Relaxed surfaces of Ni3Sn2Sb (Immm)

Miller indices refer to the conventional cell with roughly a = 5.2 Å, b = 8.6 Å, c = 9.0 Å. A slab's termination, or an adsorbate's site, needn't be the most stable one. Unless it was free, the lattice is the bulk crystal's, which may come from another functional.

A (001) slab (12 Ni, 4 Sb and 8 Sn atoms), relaxed in r2SCAN with the first 12 atoms held:
24
Lattice="5.2973 0 0 0 8.4419 0 0 0 21.9771" pbc="T T F"
Sn 0 0 5.689
Sn 0 4.221 6.002
Ni 1.253 2.12 6.883
Ni 4.044 2.12 6.883
Ni 1.253 6.322 6.883
Ni 4.044 6.322 6.883
Sn 2.649 0 7.196
Sn 2.649 4.221 7.403
Sb 0 1.561 9.019
Ni 2.649 2.013 9.019
Ni 2.649 6.429 9.019
Sb 0 6.881 9.019
Sn 2.649 4.221 10.387
Sn 2.649 0 10.675
Ni 1.329 2.11 11.245
Ni 3.968 2.11 11.245
Ni 1.329 6.332 11.245
Ni 3.968 6.332 11.245
Sn 0 4.221 11.873
Sn 0 0 12.43
Ni 0 2.282 13.389
Ni 0 6.16 13.389
Sb 2.649 2.718 13.525
Sb 2.649 5.723 13.525

A (001) slab (12 Ni, 4 Sb and 8 Sn atoms), relaxed in r2SCAN with the first 12 atoms held:
24
Lattice="5.2973 0 0 0 8.4419 0 0 0 21.9771" pbc="T T F"
Sb 2.649 2.712 5.905
Sb 2.649 5.73 5.905
Ni 0 2.27 6.036
Ni 0 6.172 6.036
Sn 0 0 7.03
Sn 0 4.221 7.542
Ni 1.324 2.11 8.174
Ni 3.973 2.11 8.174
Ni 1.324 6.331 8.174
Ni 3.973 6.331 8.174
Sn 2.649 0 8.816
Sn 2.649 4.221 9.019
Sb 0 1.5 10.385
Ni 2.649 2.002 10.419
Ni 2.649 6.44 10.419
Sb 0 6.942 10.385
Sn 2.649 4.221 12.044
Sn 2.649 0 12.262
Ni 1.245 2.114 12.53
Ni 4.052 2.114 12.53
Ni 1.245 6.328 12.53
Ni 4.052 6.328 12.53
Sn 0 4.221 13.418
Sn 0 0 13.75

A (001) slab with H added as an adsorbate (1 H, 12 Ni, 4 Sb and 8 Sn atoms), relaxed in r2SCAN with the first 12 atoms held:
25
Lattice="5.2973 0 0 0 8.4419 0 0 0 21.9771" pbc="T T F"
Sb 2.649 2.712 5.905
Sb 2.649 5.73 5.905
Ni 0 2.27 6.036
Ni 0 6.172 6.036
Sn 0 0 7.03
Sn 0 4.221 7.542
Ni 1.324 2.11 8.174
Ni 3.973 2.11 8.174
Ni 1.324 6.331 8.174
Ni 3.973 6.331 8.174
Sn 2.649 0 8.816
Sn 2.649 4.221 9.019
Sb 0 1.507 10.448
Ni 2.649 1.999 10.436
Ni 2.649 6.429 10.409
Sb 0 6.923 10.394
Sn 2.649 4.218 11.986
Sn 2.649 8.389 12.177
Ni 1.243 6.295 12.551
Ni 4.054 6.295 12.551
Ni 1.309 2.081 12.698
Ni 3.988 2.081 12.698
Sn 0 4.21 13.433
H 2.649 2.169 13.634
Sn 0 8.377 13.758

A (001) slab with H added as an adsorbate (1 H, 12 Ni, 4 Sb and 8 Sn atoms), relaxed in r2SCAN with the first 12 atoms held:
25
Lattice="5.2973 0 0 0 8.4419 0 0 0 21.9771" pbc="T T F"
Sn 0 0 5.689
Sn 0 4.221 6.002
Ni 1.253 2.12 6.883
Ni 4.044 2.12 6.883
Ni 1.253 6.322 6.883
Ni 4.044 6.322 6.883
Sn 2.649 0 7.196
Sn 2.649 4.221 7.403
Sb 0 1.561 9.019
Ni 2.649 2.013 9.019
Ni 2.649 6.429 9.019
Sb 0 6.881 9.019
Sn 2.649 4.223 10.381
Sn 2.649 8.44 10.668
Ni 1.315 6.331 11.24
Ni 3.982 6.331 11.24
Ni 1.33 2.11 11.251
Ni 3.968 2.11 11.251
Sn 0 4.224 11.893
Sn 0 8.426 12.421
Ni 0 2.262 13.383
Sb 2.649 5.706 13.5
Ni 0 6.141 13.466
Sb 2.649 2.697 13.55
H 0 5.627 14.848

A (001) slab with H added as an adsorbate (1 H, 12 Ni, 4 Sb and 8 Sn atoms), relaxed in r2SCAN with the first 12 atoms held:
25
Lattice="5.2973 0 0 0 8.4419 0 0 0 21.9771" pbc="T T F"
Sn 0 0 5.689
Sn 0 4.221 6.002
Ni 1.253 2.12 6.883
Ni 4.044 2.12 6.883
Ni 1.253 6.322 6.883
Ni 4.044 6.322 6.883
Sn 2.649 0 7.196
Sn 2.649 4.221 7.403
Sb 0 1.561 9.019
Ni 2.649 2.013 9.019
Ni 2.649 6.429 9.019
Sb 0 6.881 9.019
Sn 2.649 4.221 10.351
Sn 2.649 0 10.695
Ni 1.33 2.092 11.26
Ni 3.967 2.092 11.26
Ni 1.33 6.35 11.26
Ni 3.967 6.35 11.26
Sn 0 4.221 11.63
Sn 0 0 12.52
Ni 0 2.5 13.415
Ni 0 5.942 13.415
Sb 2.649 2.747 13.51
Sb 2.649 5.695 13.51
H 0 4.221 13.857

A (001) slab with S added as an adsorbate (12 Ni, 1 S, 4 Sb and 8 Sn atoms), relaxed in r2SCAN with the first 12 atoms held:
25
Lattice="5.2973 0 0 0 8.4419 0 0 0 21.9771" pbc="T T F"
Sn 0 0 5.689
Sn 0 4.221 6.002
Ni 1.253 2.12 6.883
Ni 4.044 2.12 6.883
Ni 1.253 6.322 6.883
Ni 4.044 6.322 6.883
Sn 2.649 0 7.196
Sn 2.649 4.221 7.403
Sb 0 1.561 9.019
Ni 2.649 2.013 9.019
Ni 2.649 6.429 9.019
Sb 0 6.881 9.019
Sn 2.647 4.221 10.37
Sn 2.648 0 10.688
Ni 1.32 2.095 11.262
Ni 3.976 2.095 11.261
Ni 1.32 6.347 11.262
Ni 3.976 6.346 11.261
Sn 5.296 4.221 11.725
Sn 5.296 0 12.498
Ni 5.295 2.436 13.491
Sb 2.647 2.742 13.505
Sb 2.647 5.7 13.505
Ni 5.295 6.006 13.491
S 5.294 4.221 14.736

A (001) slab with S added as an adsorbate (12 Ni, 1 S, 4 Sb and 8 Sn atoms), relaxed in r2SCAN with the first 12 atoms held:
25
Lattice="5.2973 0 0 0 8.4419 0 0 0 21.9771" pbc="T T F"
Sn 0 0 5.689
Sn 0 4.221 6.002
Ni 1.253 2.12 6.883
Ni 4.044 2.12 6.883
Ni 1.253 6.322 6.883
Ni 4.044 6.322 6.883
Sn 2.649 0 7.196
Sn 2.649 4.221 7.403
Sb 0 1.561 9.019
Ni 2.649 2.013 9.019
Ni 2.649 6.429 9.019
Sb 0 6.881 9.019
Sn 2.649 4.221 10.459
Sn 2.649 0 10.568
Ni 1.326 2.072 11.268
Ni 3.972 2.072 11.268
Ni 1.326 6.37 11.268
Ni 3.972 6.37 11.268
Sn 0 4.221 11.863
Sn 0 0 12.357
Ni 0 2.269 13.499
Ni 0 6.173 13.499
Sb 2.649 1.559 13.558
Sb 2.649 6.883 13.558
S 0 4.221 14.483

A (001) slab (12 Ni, 4 Sb and 8 Sn atoms), relaxed in HSE06+D4 with the first 12 atoms held:
24
Lattice="5.2973 0 0 0 8.4419 0 0 0 21.9771" pbc="T T F"
Sb 2.649 2.712 5.905
Sb 2.649 5.73 5.905
Ni 0 2.27 6.036
Ni 0 6.172 6.036
Sn 0 0 7.03
Sn 0 4.221 7.542
Ni 1.324 2.11 8.174
Ni 3.973 2.11 8.174
Ni 1.324 6.331 8.174
Ni 3.973 6.331 8.174
Sn 2.649 0 8.816
Sn 2.649 4.221 9.019
Sb 0 1.489 10.335
Sb 0 6.953 10.335
Ni 2.649 2.002 10.381
Ni 2.649 6.44 10.381
Sn 2.649 4.221 11.973
Sn 2.649 0 12.119
Ni 1.249 2.107 12.481
Ni 4.049 2.107 12.481
Ni 1.249 6.335 12.481
Ni 4.049 6.335 12.481
Sn 0 4.221 13.277
Sn 0 0 13.571

A (001) slab with H added as an adsorbate (1 H, 12 Ni, 4 Sb and 8 Sn atoms), relaxed in HSE06+D4 with the first 12 atoms held:
25
Lattice="5.2973 0 0 0 8.4419 0 0 0 21.9771" pbc="T T F"
Sb 2.649 2.712 5.905
Sb 2.649 5.73 5.905
Ni 0 2.27 6.036
Ni 0 6.172 6.036
Sn 0 0 7.03
Sn 0 4.221 7.542
Ni 1.324 2.11 8.174
Ni 3.973 2.11 8.174
Ni 1.324 6.331 8.174
Ni 3.973 6.331 8.174
Sn 2.649 0 8.816
Sn 2.649 4.221 9.019
Sb 0 6.936 10.342
Sb 0 1.499 10.379
Ni 2.649 2.01 10.401
Ni 2.649 6.428 10.375
Sn 2.649 4.235 11.937
Sn 2.649 8.405 12.07
Ni 1.248 6.313 12.502
Ni 4.05 6.313 12.502
Ni 1.309 2.095 12.622
Ni 3.988 2.095 12.622
Sn 0 4.228 13.309
H 2.649 2.191 13.531
Sn 0 8.386 13.6

A (001) slab (12 Ni, 4 Sb and 8 Sn atoms), relaxed in HSE06+D4 with the first 12 atoms held:
24
Lattice="5.2973 0 0 0 8.4419 0 0 0 21.9771" pbc="T T F"
Sn 0 0 5.689
Sn 0 4.221 6.002
Ni 1.253 2.12 6.883
Ni 4.044 2.12 6.883
Ni 1.253 6.322 6.883
Ni 4.044 6.322 6.883
Sn 2.649 0 7.196
Sn 2.649 4.221 7.403
Sb 0 1.561 9.019
Ni 2.649 2.013 9.019
Ni 2.649 6.429 9.019
Sb 0 6.881 9.019
Sn 2.649 4.221 10.353
Sn 2.649 0 10.621
Ni 1.326 2.115 11.196
Ni 3.971 2.115 11.196
Ni 1.326 6.327 11.196
Ni 3.971 6.327 11.196
Sn 0 4.221 11.821
Sn 0 0 12.345
Ni 0 2.296 13.349
Ni 0 6.146 13.349
Sb 2.649 2.745 13.412
Sb 2.649 5.697 13.412

A (001) slab with S added as an adsorbate (12 Ni, 1 S, 4 Sb and 8 Sn atoms), relaxed in HSE06+D4 with the first 12 atoms held:
25
Lattice="5.2973 0 0 0 8.4419 0 0 0 21.9771" pbc="T T F"
Sn 0 0 5.689
Sn 0 4.221 6.002
Ni 1.253 2.12 6.883
Ni 4.044 2.12 6.883
Ni 1.253 6.322 6.883
Ni 4.044 6.322 6.883
Sn 2.649 0 7.196
Sn 2.649 4.221 7.403
Sb 0 1.561 9.019
Ni 2.649 2.013 9.019
Ni 2.649 6.429 9.019
Sb 0 6.881 9.019
Sn 2.645 4.221 10.357
Sn 2.648 0 10.626
Ni 1.321 2.109 11.213
Ni 3.974 2.11 11.212
Ni 1.32 6.333 11.213
Ni 3.974 6.332 11.212
Sn 5.295 4.221 11.721
Sn 0 0 12.337
Ni 5.294 2.374 13.449
Sb 2.644 2.754 13.419
Sb 2.644 5.688 13.419
Ni 5.293 6.068 13.449
S 5.293 4.221 14.578
